Relaxed surfaces of As6Zr6Co3NiSiNa (P3m1)

Miller indices refer to the conventional cell with roughly a = 4.1 Å, c = 23.6 Å. A slab's termination, or an adsorbate's site, needn't be the most stable one. Unless it was free, the lattice is the bulk crystal's, which may come from another functional.

A (0001) slab (12 As, 6 Co, 2 Na, 2 Ni, 2 Si and 12 Zr atoms), relaxed in r2SCAN with the first 26 atoms held:
36
Lattice="4.0546 0 0 0 7.0227 0 0 0 38.6322" pbc="T T F"
As 0 2.341 12.736
As 2.027 5.852 12.736
Co 2.027 1.17 13.546
Co 0 4.682 13.546
Zr 0 0 14.386
Zr 2.027 3.511 14.386
As 2.027 1.17 16.09
As 0 4.682 16.09
Ni 0 0 16.963
Ni 2.027 3.511 16.963
Zr 0 2.341 17.912
Zr 2.027 5.852 17.912
Si 0 0 19.566
Si 2.027 3.511 19.566
Co 0 2.341 20.293
Co 2.027 5.852 20.293
Zr 2.027 1.17 21.174
Zr 0 4.682 21.174
As 0 2.341 22.894
As 2.027 5.852 22.894
Co 2.027 1.17 23.728
Co 0 4.682 23.728
Zr 0 0 24.654
Zr 2.027 3.511 24.654
As 2.027 1.17 26.165
As 0 4.682 26.165
Na 2.027 1.118 7.85
As 0 0.005 9.597
As 2.027 3.499 9.599
Zr 0 4.663 10.877
Zr 2.027 1.185 10.98
Zr 0 2.316 27.81
Zr 2.027 5.871 27.826
As 0 0.03 29.169
As 2.027 3.476 29.171
Na 0 4.673 30.69

A (0001) slab (6 As, 3 Co, 1 Na, 1 Ni, 1 Si and 6 Zr atoms), relaxed in r2SCAN with the first 11 atoms held:
18
Lattice="4.0546 0 0 -2.0273 3.5114 0 0 0 36.5286" pbc="T T F"
Zr 0 0 12.282
As 2.027 1.17 13.987
Ni 0 0 14.86
Zr 0 2.341 15.808
Si 0 0 17.462
Co 0 2.341 18.189
Zr 2.027 1.17 19.07
As 0 2.341 20.79
Co 2.027 1.17 21.624
Zr 0 0 22.55
As 2.027 1.17 24.061
As 0 0 7.572
Zr 2.027 1.17 8.773
As 0 2.341 10.65
Co 2.027 1.17 11.466
Zr 0 2.341 25.643
As 0 0 27.094
Na 2.027 1.17 28.65
